Relaxed structures from a DFT study of B on Se's site in free-standing monolayer InSe

They can include metastable forms and reference structures, such as a clean host or a free molecule. Learned potentials proposed many of the starting structures, and made any amorphous part.

A slab (BIn72Se71, charge +1), relaxed in HSE06:
144
Lattice="24.2335 0 0 -12.1167 20.9868 0 0 0 21" pbc="T T F"
Se -0.129 2.113 7.31
Se 4.333 2.206 7.428
Se -10.016 19.658 7.407
Se -5.944 19.727 7.641
Se 9.946 19.715 7.62
Se -8.026 16.22 7.746
Se 12.092 16.259 7.743
Se 8.163 2.342 7.761
Se -3.972 16.23 7.829
Se 8.013 16.252 7.83
Se -1.951 19.787 7.816
Se 12.198 2.335 7.891
In 2.056 3.182 7.863
Se 10.132 5.844 7.884
Se 6.044 5.919 7.853
Se 8.065 9.333 7.933
Se 12.136 9.313 7.91
Se -6.007 12.731 7.909
Se 6.021 12.767 7.926
Se 10.08 12.792 7.856
Se 14.157 12.772 7.852
Se 0.031 16.259 7.905
Se 4.021 16.277 7.906
Se 2.06 19.809 7.91
Se 6.05 19.821 7.888
Se 16.28 2.345 8.003
Se 14.198 5.822 7.958
Se 3.985 9.235 8.028
Se 16.206 9.28 7.966
Se -1.977 12.712 7.982
Se 2.012 12.72 8.013
Se 18.26 5.794 8.067
Se 0.048 9.148 8.134
Se -3.964 9.193 8.107
Se 20.444 2.391 8.246
Se -1.906 5.63 8.302
In 12.156 20.68 8.739
In -8.062 20.808 8.758
In -10.072 17.443 8.895
In 6.146 3.531 8.971
In -6.021 17.429 8.987
In 10.066 17.452 8.985
In -4.008 20.96 8.982
In 10.154 3.492 9.104
In 16.182 13.94 9.093
In 8.068 13.955 9.13
In 12.123 13.966 9.067
In -1.999 17.462 9.1
In 6.049 17.473 9.123
In 8.115 20.903 9.143
In 0.025 20.974 9.126
In 14.201 3.485 9.2
In 8.13 7 9.153
In 12.153 6.992 9.171
In -6.025 10.444 9.24
In 6.045 10.471 9.215
In 10.117 10.495 9.156
In 14.161 10.476 9.164
In -4.015 13.939 9.16
In 0.006 13.959 9.219
In 4.033 13.967 9.198
In 2.025 17.471 9.161
In 4.066 20.969 9.197
In 18.274 3.478 9.339
Se 2.079 5.334 9.257
In 16.196 6.974 9.256
In -1.978 10.435 9.321
In 2.024 10.438 9.347
In -1.496 3.203 9.404
In 20.236 6.885 9.412
In 4.287 7.043 9.441
In -0.169 7.006 9.64
B -0.399 2.671 11.381
In 3.922 0.058 11.541
In -0.13 0.374 11.464
In 1.553 3.777 11.689
In -10.161 17.638 11.697
In 8.02 0.022 11.776
In 5.993 3.571 11.76
In -6.113 17.552 11.784
In 10.113 17.583 11.785
In 12.083 0.006 11.925
In 10.058 3.503 11.903
In 8.099 14.033 11.929
In 12.118 14.036 11.865
In -8.111 14.058 11.89
In -2.054 17.519 11.899
In 6.057 17.51 11.926
In 8.068 20.973 11.947
In 16.145 -0.002 11.996
In 14.11 3.496 12
In 8.083 7.003 11.963
In 12.112 7.008 11.97
In -6.087 10.541 12.037
In 6.061 10.526 12.023
In 10.11 10.525 11.955
In 14.129 10.528 11.965
In -4.077 14.044 11.958
In -0.022 14.03 12.016
In 4.045 14.022 11.995
In 2.004 17.504 11.961
In 18.126 3.538 12.127
In 16.131 7.017 12.057
In 2.015 10.529 12.149
In -2.033 10.55 12.123
In 20.141 7.007 12.216
In 4.081 7.068 12.225
In -0.101 7.117 12.43
Se 3.727 2.49 12.573
In -1.924 3.488 12.761
Se -10.263 20.066 12.784
Se -6.22 19.945 12.931
Se 7.952 2.343 13.042
Se 12.136 16.42 13.02
Se -8.167 16.46 13.02
Se 10.25 19.953 12.969
Se -4.124 16.419 13.126
Se 8.137 16.397 13.121
Se -2.116 19.867 13.115
Se 12.047 2.331 13.191
Se 6.112 5.756 13.249
Se 10.087 5.815 13.195
Se 8.096 9.332 13.215
Se 12.112 9.346 13.215
Se -6.113 12.915 13.213
Se 6.092 12.876 13.23
Se 10.124 12.875 13.174
Se 14.119 12.89 13.162
Se -0.046 16.384 13.212
Se 4.044 16.363 13.215
Se 1.974 19.835 13.211
Se 6.062 19.815 13.228
Se 16.098 2.313 13.293
Se 2.008 5.819 13.333
Se 14.097 5.829 13.259
Se 16.121 9.369 13.272
Se -2.069 12.921 13.282
Se 2.019 12.903 13.292
Se 20.099 2.262 13.382
Se 18.096 5.85 13.412
Se -4.079 9.396 13.352
Se 4.072 9.409 13.405
Se -0.019 9.492 13.512
Se -2.122 5.945 13.69

A slab (BIn72Se71, net moment 1 μB), relaxed in HSE06:
144
Lattice="24.2335 0 0 -12.1167 20.9868 0 0 0 21" pbc="T T F"
Se 0.069 2.201 7.503
Se -9.969 19.675 7.48
Se 4.176 2.29 7.642
Se -5.963 19.765 7.716
Se 9.987 19.752 7.662
Se 8.154 2.331 7.797
Se 6.075 5.858 7.812
Se -8.024 16.239 7.784
Se -3.988 16.27 7.843
Se 8.042 16.287 7.835
Se 12.11 16.279 7.771
Se -1.96 19.806 7.848
Se 12.19 2.337 7.908
Se 10.132 5.832 7.879
Se 1.99 5.911 7.872
Se 4.03 9.334 7.891
Se 8.082 9.331 7.876
Se 12.139 9.311 7.897
Se -6.016 12.749 7.905
Se -2.003 12.771 7.934
Se 2.015 12.802 7.912
Se 6.048 12.811 7.878
Se 10.093 12.804 7.853
Se 14.157 12.783 7.858
Se 0.025 16.302 7.893
Se 4.036 16.316 7.887
Se 2.061 19.829 7.915
Se 6.064 19.836 7.901
Se 16.272 2.35 8.003
Se 14.19 5.821 7.953
Se 18.247 5.794 8.044
Se -3.987 9.207 8.036
Se -0.013 9.281 7.969
Se 16.194 9.283 7.953
Se 20.424 2.386 8.221
Se -1.951 5.579 8.274
In 2.059 3.409 8.701
In 12.21 20.775 8.744
In -10.064 17.471 8.945
In -8.062 20.899 8.853
In 6.109 3.494 9.003
In -6.03 17.461 9.029
In 10.093 17.487 9.007
In -4.013 20.973 9.039
In 10.135 3.492 9.117
In 4.066 6.991 9.112
In 8.091 6.993 9.108
In 6.059 10.489 9.138
In 10.108 10.488 9.129
In -8.053 13.951 9.104
In 4.041 13.985 9.142
In 8.077 13.978 9.114
In 12.126 13.979 9.076
In -2.003 17.477 9.115
In 6.065 17.486 9.124
In 0.027 20.982 9.145
In 14.197 3.489 9.201
In 12.141 6.988 9.162
In 16.197 6.972 9.239
In -6.022 10.444 9.209
In -2.001 10.468 9.241
In 2.017 10.477 9.177
In 14.155 10.478 9.155
In -4.023 13.967 9.15
In 0.006 13.979 9.166
In 2.032 17.487 9.152
In 8.13 20.924 9.157
In 4.073 20.979 9.201
In 18.28 3.482 9.324
In 0.005 6.986 9.289
In -1.513 3.147 9.418
In -3.978 6.897 9.352
B -0.457 2.562 11.441
In -0.116 0.263 11.488
In 3.954 0.01 11.649
In 1.663 3.482 11.643
In -10.155 17.619 11.747
In 8.031 0.013 11.836
In 5.975 3.516 11.795
In -6.092 17.527 11.827
In 10.111 17.563 11.809
In 12.094 0.003 11.943
In 10.049 3.496 11.917
In 4.015 6.973 11.908
In 8.058 6.993 11.909
In 6.05 10.493 11.938
In 10.092 10.507 11.928
In -8.107 14.046 11.901
In -4.058 14.024 11.948
In 4.044 14.005 11.941
In 8.085 14.014 11.912
In 12.114 14.026 11.873
In -2.041 17.506 11.914
In 6.064 17.506 11.925
In 16.156 0 12
In 20.206 0.001 11.961
In 14.113 3.496 12
In 12.099 7 11.96
In 16.133 7.013 12.04
In -6.078 10.535 12.006
In -2.023 10.521 12.04
In 2.016 10.509 11.977
In 14.124 10.518 11.954
In -0.006 14.009 11.966
In 2.015 17.498 11.951
In 18.139 3.54 12.113
In -0.018 7.046 12.086
In 20.135 7.033 12.143
Se 3.802 2.375 12.813
In -1.902 3.534 12.786
Se -10.256 20.014 12.877
Se -6.171 19.889 13.018
Se 10.233 19.918 13.02
Se 7.97 2.338 13.095
Se 2.004 5.7 13.101
Se 6.033 5.795 13.134
Se -8.154 16.43 13.057
Se -4.094 16.382 13.148
Se 8.126 16.369 13.127
Se 12.129 16.393 13.053
Se -2.086 19.847 13.147
Se 12.056 2.333 13.201
Se 10.062 5.823 13.179
Se 4.035 9.297 13.19
Se 8.074 9.32 13.175
Se 12.101 9.342 13.199
Se 2.027 12.849 13.212
Se 6.071 12.835 13.18
Se -6.099 12.897 13.202
Se -2.039 12.881 13.236
Se 10.11 12.853 13.157
Se 14.117 12.873 13.164
Se 4.048 16.337 13.192
Se -0.024 16.352 13.195
Se 1.991 19.824 13.216
Se 6.071 19.814 13.227
Se 16.108 2.319 13.29
Se 14.096 5.834 13.251
Se -4.066 9.404 13.312
Se 0.016 9.389 13.307
Se 16.127 9.368 13.252
Se 20.105 2.281 13.389
Se 18.116 5.861 13.382
Se -2.044 6.026 13.52

A slab (BIn72Se71, net moment 1 μB), relaxed in HSE06:
144
Lattice="24.2335 0 0 -12.1167 20.9868 0 0 0 21" pbc="T T F"
In 2.031 3.52 7.203
Se -0.172 2.069 7.358
Se 4.332 2.191 7.524
Se -10.001 19.639 7.511
Se 9.948 19.703 7.74
Se -5.951 19.722 7.774
Se 8.171 2.341 7.878
Se -8.025 16.218 7.882
Se 12.094 16.253 7.87
Se -1.951 19.783 7.943
Se 12.195 2.333 8.02
Se 10.118 5.84 8.017
Se 6.014 5.914 7.984
Se 12.13 9.31 8.037
Se -6.009 12.73 8.041
Se 10.077 12.787 7.991
Se 14.153 12.77 7.984
Se -3.976 16.229 7.96
Se 8.013 16.245 7.956
Se 0.028 16.257 8.036
Se 4.021 16.274 8.033
Se 2.055 19.805 8.034
Se 6.044 19.816 8.004
Se 16.269 2.343 8.118
Se 14.191 5.82 8.083
Se 8.055 9.324 8.062
Se 16.201 9.28 8.092
Se -1.98 12.71 8.115
Se 2.011 12.724 8.141
Se 6.016 12.755 8.06
Se 18.26 5.795 8.188
Se -3.963 9.194 8.225
Se 3.973 9.223 8.163
Se 20.43 2.399 8.328
Se 0.049 9.156 8.261
Se -1.891 5.646 8.392
In 12.185 20.755 8.792
In -8.084 20.891 8.843
In 6.078 3.485 9.045
In -10.073 17.463 9.019
In -6.025 17.444 9.118
In 10.071 17.459 9.105
In -4.022 20.966 9.093
In 10.136 3.481 9.228
In 16.18 13.944 9.223
In 12.12 13.97 9.197
In -2.005 17.462 9.227
In 6.054 17.474 9.243
In 8.124 20.923 9.232
In 14.199 3.48 9.322
Se 2.05 5.321 9.299
In 8.089 6.979 9.276
In 12.14 6.985 9.294
In 6.027 10.448 9.343
In 10.104 10.484 9.281
In 14.155 10.472 9.289
In -4.015 13.941 9.29
In 0.005 13.956 9.347
In 4.032 13.964 9.325
In 8.061 13.952 9.258
In 2.024 17.469 9.286
In 0.021 20.972 9.251
In 4.066 20.968 9.312
In -1.425 3.183 9.425
In 18.286 3.464 9.44
In 16.199 6.967 9.373
In -6.02 10.437 9.36
In -1.972 10.423 9.446
In -3.968 6.87 9.517
In 2.021 10.435 9.473
In 4.192 6.99 9.555
In -0.098 6.967 9.735
B -0.384 2.681 11.44
In -0.108 0.384 11.531
In 3.912 0.079 11.63
In 1.58 3.793 11.67
In 5.981 3.564 11.842
In -10.164 17.659 11.82
In 8.013 0.028 11.889
In -6.116 17.562 11.912
In 10.117 17.592 11.902
In 12.081 0.005 12.049
In 20.195 0.003 12.036
In 10.049 3.498 12.025
In 12.115 14.044 11.994
In -8.114 14.063 12.019
In -2.058 17.52 12.026
In 6.062 17.515 12.045
In 16.148 0 12.112
In 14.111 3.492 12.121
In 8.062 6.99 12.082
In 12.106 7.002 12.092
In 6.048 10.514 12.149
In 10.1 10.518 12.079
In 14.125 10.525 12.089
In -4.077 14.046 12.086
In -0.021 14.027 12.144
In 4.043 14.021 12.122
In 8.094 14.035 12.055
In 2.005 17.505 12.086
In 18.131 3.533 12.227
In 16.131 7.012 12.172
In -6.084 10.537 12.156
In -2.027 10.541 12.248
In 20.154 7.001 12.32
In 4.064 7.052 12.334
In 2.014 10.522 12.276
In -0.1 7.11 12.518
Se 3.713 2.505 12.679
In -1.904 3.504 12.808
Se -10.262 20.079 12.901
Se -6.229 19.956 13.042
Se 12.136 16.427 13.147
Se -8.173 16.464 13.145
Se 10.26 19.968 13.056
Se 7.943 2.345 13.158
Se 8.139 16.401 13.242
Se -2.12 19.869 13.237
Se 12.048 2.33 13.314
Se 10.08 5.813 13.314
Se 8.089 9.324 13.339
Se 12.108 9.342 13.338
Se -6.114 12.91 13.336
Se 10.12 12.872 13.296
Se 14.116 12.888 13.288
Se -4.126 16.419 13.257
Se -0.046 16.385 13.337
Se 4.048 16.366 13.337
Se 1.978 19.836 13.333
Se 6.074 19.825 13.334
Se 16.103 2.312 13.411
Se 6.102 5.742 13.362
Se 1.995 5.793 13.422
Se 14.096 5.827 13.379
Se 16.12 9.366 13.391
Se -2.07 12.917 13.407
Se 2.019 12.903 13.421
Se 6.089 12.872 13.354
Se 20.118 2.274 13.472
Se 18.1 5.846 13.515
Se -4.081 9.389 13.47
Se 4.066 9.399 13.533
Se -0.02 9.484 13.635
Se -2.121 5.941 13.797

A slab (BIn72Se71, net moment 1 μB), relaxed in HSE06:
144
Lattice="24.2335 0 0 -12.1167 20.9868 0 0 0 21" pbc="T T F"
Se 0.062 2.201 7.501
Se -9.975 19.674 7.481
Se 4.167 2.29 7.642
Se -5.97 19.766 7.715
Se 9.981 19.751 7.661
Se 8.146 2.332 7.797
Se 6.067 5.858 7.813
Se -8.031 16.24 7.782
Se -3.995 16.27 7.842
Se 8.037 16.288 7.834
Se 12.103 16.281 7.771
Se -1.967 19.806 7.846
Se 12.182 2.338 7.905
Se 10.124 5.833 7.879
Se 1.982 5.911 7.87
Se 4.024 9.334 7.893
Se 8.075 9.331 7.876
Se 12.131 9.311 7.896
Se -6.023 12.75 7.903
Se -2.009 12.771 7.932
Se 2.009 12.802 7.911
Se 6.041 12.81 7.878
Se 10.086 12.804 7.853
Se 14.15 12.784 7.858
Se 0.019 16.301 7.89
Se 4.03 16.316 7.885
Se 2.054 19.83 7.912
Se 6.059 19.837 7.9
Se 16.265 2.351 7.999
Se 14.183 5.822 7.951
Se 18.24 5.795 8.042
Se -3.994 9.208 8.035
Se -0.02 9.28 7.97
Se 16.187 9.284 7.952
Se 20.419 2.388 8.223
Se -1.958 5.579 8.277
In 2.05 3.408 8.705
In 12.203 20.776 8.741
In -10.07 17.471 8.946
In -8.068 20.901 8.854
In 6.1 3.493 9.003
In -6.037 17.462 9.027
In 10.087 17.487 9.009
In -4.019 20.974 9.038
In 10.128 3.492 9.116
In 4.057 6.989 9.113
In 8.084 6.993 9.109
In 6.053 10.489 9.14
In 10.1 10.488 9.129
In -4.03 13.967 9.148
In 4.035 13.986 9.142
In 8.07 13.979 9.113
In 12.119 13.98 9.075
In 16.174 13.952 9.103
In -2.009 17.478 9.113
In 2.025 17.487 9.149
In 6.059 17.487 9.121
In 0.02 20.983 9.142
In 14.189 3.489 9.198
In 12.133 6.989 9.161
In 16.189 6.973 9.237
In -6.029 10.445 9.207
In -2.008 10.469 9.24
In 2.01 10.478 9.177
In 14.147 10.478 9.154
In 0 13.979 9.165
In 8.125 20.924 9.154
In 4.065 20.981 9.198
In 18.272 3.484 9.321
In 0 6.985 9.29
In -1.517 3.147 9.418
In 20.247 6.898 9.351
B -0.46 2.564 11.439
In -0.118 0.263 11.486
In 3.949 0.01 11.65
In 1.662 3.481 11.648
In -10.16 17.618 11.749
In 8.025 0.013 11.835
In 5.969 3.515 11.795
In -6.098 17.528 11.825
In 10.106 17.567 11.812
In 12.088 0.004 11.94
In 10.042 3.496 11.915
In 4.007 6.972 11.909
In 8.051 6.993 11.91
In 6.044 10.493 11.939
In 10.085 10.507 11.928
In -4.065 14.024 11.946
In 4.037 14.005 11.94
In 8.079 14.015 11.911
In 12.107 14.027 11.872
In 16.12 14.047 11.899
In -2.047 17.506 11.912
In 2.009 17.499 11.949
In 6.057 17.506 11.923
In 16.149 0.001 11.996
In 20.2 0.001 11.959
In 14.106 3.497 11.997
In 12.092 7.001 11.959
In 16.127 7.014 12.038
In -2.03 10.522 12.038
In 2.01 10.509 11.978
In 14.117 10.519 11.954
In 18.147 10.536 12.004
In -0.013 14.009 11.964
In 18.132 3.542 12.109
In -0.025 7.045 12.086
In 20.128 7.033 12.141
Se 3.797 2.373 12.819
In -1.907 3.533 12.783
Se -10.261 20.015 12.878
Se -6.176 19.888 13.019
Se 10.228 19.922 13.019
Se 7.964 2.338 13.095
Se 1.996 5.7 13.104
Se 6.026 5.794 13.135
Se -8.159 16.431 13.057
Se -4.101 16.382 13.146
Se 8.12 16.371 13.125
Se 12.122 16.394 13.053
Se -2.092 19.847 13.145
Se 12.05 2.333 13.199
Se 10.055 5.823 13.179
Se 14.09 5.834 13.249
Se 4.028 9.296 13.191
Se 8.067 9.32 13.176
Se 12.094 9.342 13.199
Se 6.065 12.836 13.18
Se -6.106 12.898 13.201
Se -2.046 12.881 13.235
Se 2.021 12.85 13.212
Se 10.104 12.854 13.156
Se 14.111 12.875 13.163
Se 4.042 16.338 13.19
Se -0.03 16.353 13.193
Se 1.985 19.825 13.213
Se 6.065 19.815 13.223
Se 16.101 2.32 13.286
Se -4.073 9.403 13.309
Se 0.009 9.389 13.305
Se 16.12 9.368 13.25
Se 20.098 2.282 13.385
Se 18.109 5.862 13.38
Se -2.051 6.026 13.519

A slab (BIn72Se71, charge -1), relaxed in HSE06:
144
Lattice="24.2335 0 0 -12.1167 20.9868 0 0 0 21" pbc="T T F"
Se 4.201 2.291 7.514
Se -9.982 19.7 7.513
Se 0.144 2.247 7.631
Se 2 5.935 7.715
Se -5.979 19.773 7.727
Se 9.993 19.783 7.711
Se 8.162 2.331 7.788
Se 6.074 5.849 7.791
Se 8.084 9.333 7.849
Se 4.037 9.357 7.85
Se 10.093 12.812 7.847
Se -8.036 16.247 7.784
Se -3.998 16.275 7.836
Se 8.049 16.305 7.847
Se 12.106 16.297 7.789
Se -1.96 19.806 7.837
Se 12.197 2.336 7.9
Se 10.136 5.832 7.857
Se 14.197 5.818 7.949
Se -0.017 9.288 7.94
Se 12.14 9.311 7.884
Se 16.194 9.277 7.948
Se -6.023 12.749 7.898
Se -2.009 12.773 7.918
Se 2.013 12.816 7.888
Se 6.052 12.826 7.86
Se 14.152 12.786 7.854
Se 0.022 16.308 7.883
Se 4.041 16.329 7.886
Se 2.066 19.834 7.918
Se 6.082 19.853 7.939
Se 16.288 2.351 8.023
Se -3.99 9.199 8.023
Se 18.258 5.779 8.059
Se 20.473 2.402 8.298
Se -1.941 5.55 8.298
In 2.214 3.485 8.836
In -12.012 20.82 8.834
In -8.073 20.982 8.84
In 6.063 3.462 8.964
In 4.013 6.98 9.036
In -10.065 17.5 8.96
In -6.042 17.471 9.026
In 10.095 17.516 9.032
In -4.018 20.978 9.028
In 10.134 3.492 9.102
In 8.079 6.986 9.078
In 12.138 6.984 9.146
In 2.016 10.477 9.139
In 6.057 10.492 9.109
In 10.102 10.488 9.11
In 14.155 10.477 9.144
In -8.057 13.958 9.098
In -4.026 13.969 9.137
In 0.002 13.979 9.147
In 4.04 13.989 9.126
In 8.076 13.989 9.107
In 12.124 13.991 9.074
In -2.01 17.481 9.104
In 2.029 17.489 9.147
In 6.069 17.496 9.136
In 0.023 20.983 9.138
In 14.202 3.485 9.199
In 0.067 6.951 9.219
In 16.209 6.962 9.236
In -6.017 10.438 9.198
In -1.999 10.46 9.22
In 8.148 20.948 9.217
In 4.076 20.982 9.218
In 18.311 3.471 9.354
In -3.949 6.886 9.353
In -1.424 3.151 9.561
In -0.16 0.288 11.591
B -0.408 2.564 11.621
In 1.688 3.488 11.591
In 3.927 0.062 11.652
In 8.017 0.016 11.824
In 5.899 3.478 11.765
In 3.974 6.957 11.839
In -6.104 17.529 11.822
In -10.161 17.633 11.761
In 10.096 17.563 11.835
In 12.079 0.001 11.936
In 10.029 3.495 11.897
In 8.04 6.982 11.874
In 12.089 6.995 11.944
In 2.006 10.492 11.94
In 6.04 10.486 11.906
In 10.082 10.501 11.909
In 14.121 10.515 11.942
In -8.112 14.048 11.894
In -4.061 14.02 11.935
In -0.014 14 11.946
In 4.032 13.993 11.925
In 8.074 14.008 11.904
In 12.108 14.027 11.87
In -2.053 17.505 11.903
In 2.003 17.493 11.946
In 6.051 17.497 11.937
In 20.193 0 12.028
In 14.095 3.492 11.996
In -0.003 6.995 12.029
In 16.135 7.005 12.036
In -6.076 10.528 11.995
In -2.025 10.505 12.018
In 4.024 20.982 12.016
In 18.127 3.525 12.141
In 20.145 7.019 12.141
Se 3.805 2.365 12.908
In -1.933 3.446 12.892
Se -10.245 20.003 12.906
Se -6.183 19.889 12.996
Se 7.951 2.346 13.062
Se 2.02 5.714 13.096
Se 6.009 5.79 13.066
Se 4.031 9.288 13.141
Se 8.063 9.313 13.146
Se 10.102 12.844 13.145
Se 8.107 16.347 13.137
Se -8.156 16.421 13.06
Se -4.1 16.376 13.138
Se 12.124 16.383 13.061
Se -2.098 19.843 13.138
Se 10.195 19.874 13.096
Se 12.035 2.332 13.191
Se 10.049 5.825 13.158
Se 14.085 5.835 13.241
Se 12.094 9.339 13.181
Se 16.123 9.366 13.24
Se 2.016 12.834 13.188
Se 6.059 12.823 13.162
Se -6.103 12.893 13.189
Se -2.043 12.87 13.217
Se 14.113 12.867 13.155
Se -0.037 16.343 13.181
Se 4.028 16.319 13.187
Se 1.967 19.815 13.216
Se 16.072 2.316 13.303
Se -4.07 9.404 13.302
Se 0.012 9.36 13.258
Se 6.035 19.79 13.254
Se 18.11 5.865 13.388
Se 20.022 2.254 13.486
Se -2.041 6.014 13.487

A slab (BIn72Se71, charge -1), relaxed in HSE06:
144
Lattice="24.2335 0 0 -12.1167 20.9868 0 0 0 21" pbc="T T F"
Se 4.203 2.294 7.512
Se -9.982 19.7 7.513
Se 0.148 2.248 7.624
Se 2 5.943 7.71
Se -5.977 19.775 7.725
Se 9.99 19.782 7.708
Se 8.164 2.334 7.787
Se 6.075 5.853 7.795
Se -8.036 16.249 7.785
Se -3.997 16.278 7.838
Se 12.106 16.298 7.792
Se -1.959 19.809 7.837
Se 12.198 2.34 7.9
Se 10.136 5.835 7.861
Se -0.017 9.291 7.943
Se 8.085 9.337 7.854
Se 12.139 9.315 7.889
Se 4.04 9.361 7.855
Se -6.023 12.752 7.9
Se -2.009 12.777 7.919
Se 2.015 12.82 7.889
Se 6.053 12.828 7.865
Se 10.093 12.814 7.853
Se 14.152 12.79 7.86
Se 0.023 16.31 7.884
Se 4.042 16.331 7.888
Se 8.05 16.307 7.853
Se 2.067 19.837 7.918
Se 6.082 19.856 7.94
Se 16.289 2.355 8.023
Se 14.197 5.822 7.951
Se -3.991 9.202 8.025
Se 16.193 9.28 7.951
Se 18.259 5.782 8.06
Se 20.475 2.404 8.303
Se -1.94 5.553 8.304
In 4.045 -0.002 8.838
In 2.215 3.492 8.833
In -12.014 20.822 8.831
In 6.063 3.463 8.964
In 4.013 6.982 9.037
In -10.064 17.502 8.962
In -6.042 17.474 9.027
In 10.096 17.52 9.035
In -4.017 20.981 9.028
In 12.141 0 9.138
In 10.134 3.495 9.103
In 8.08 6.99 9.082
In 12.139 6.987 9.15
In 2.017 10.481 9.141
In 6.059 10.496 9.115
In 10.103 10.491 9.117
In 14.155 10.48 9.149
In -8.056 13.962 9.102
In -4.026 13.972 9.138
In 0.003 13.981 9.148
In 4.04 13.992 9.129
In 8.077 13.991 9.113
In 12.124 13.994 9.08
In -2.009 17.484 9.104
In 2.03 17.492 9.147
In 6.069 17.499 9.139
In 16.193 0 9.218
In 14.203 3.489 9.199
In 0.069 6.953 9.22
In 16.209 6.966 9.238
In -6.017 10.442 9.2
In -2 10.463 9.22
In 8.15 20.949 9.218
In 18.312 3.475 9.354
In -3.949 6.889 9.355
In -1.418 3.151 9.555
In -0.161 0.289 11.589
B -0.403 2.567 11.612
In 1.692 3.492 11.592
In 3.928 0.065 11.65
In 8.018 0.017 11.823
In 5.903 3.48 11.765
In 3.974 6.957 11.84
In -6.103 17.534 11.823
In -10.158 17.633 11.763
In 10.099 17.566 11.838
In 12.079 0.004 11.936
In 10.03 3.496 11.899
In 8.042 6.985 11.878
In 12.089 6.998 11.948
In 2.01 10.496 11.941
In 6.043 10.487 11.912
In 10.083 10.502 11.916
In 14.121 10.518 11.947
In -4.06 14.023 11.936
In -0.012 14.002 11.947
In 4.034 13.996 11.928
In 8.076 14.009 11.91
In 12.109 14.03 11.876
In -8.109 14.052 11.898
In -2.051 17.508 11.903
In 2.004 17.495 11.946
In 6.053 17.499 11.939
In 16.142 -0.002 12.015
In 20.195 0.001 12.029
In 14.096 3.495 11.996
In 0.001 6.997 12.03
In 16.137 7.007 12.038
In -6.076 10.532 11.996
In -2.024 10.508 12.017
In 18.132 3.527 12.142
In 20.148 7.02 12.142
Se 3.807 2.368 12.907
In -1.927 3.448 12.888
Se -10.245 20.006 12.903
Se -6.182 19.893 12.997
Se 7.952 2.347 13.064
Se 2.021 5.717 13.1
Se 6.01 5.791 13.068
Se 4.032 9.289 13.143
Se -8.153 16.426 13.063
Se -4.099 16.38 13.138
Se 8.109 16.35 13.14
Se 12.127 16.386 13.066
Se -2.097 19.846 13.139
Se 10.196 19.877 13.099
Se 12.036 2.334 13.192
Se 10.05 5.826 13.161
Se 14.087 5.837 13.242
Se 8.065 9.314 13.153
Se 12.096 9.341 13.187
Se 16.125 9.368 13.242
Se 2.017 12.837 13.191
Se 6.06 12.826 13.168
Se 10.104 12.846 13.152
Se -6.1 12.896 13.192
Se -2.042 12.873 13.217
Se 14.116 12.871 13.16
Se -0.036 16.345 13.181
Se 4.029 16.322 13.189
Se 1.968 19.818 13.215
Se 16.074 2.319 13.3
Se -4.069 9.405 13.301
Se 0.014 9.362 13.256
Se 6.036 19.794 13.254
Se 18.113 5.866 13.389
Se 20.027 2.256 13.486
Se -2.037 6.017 13.488
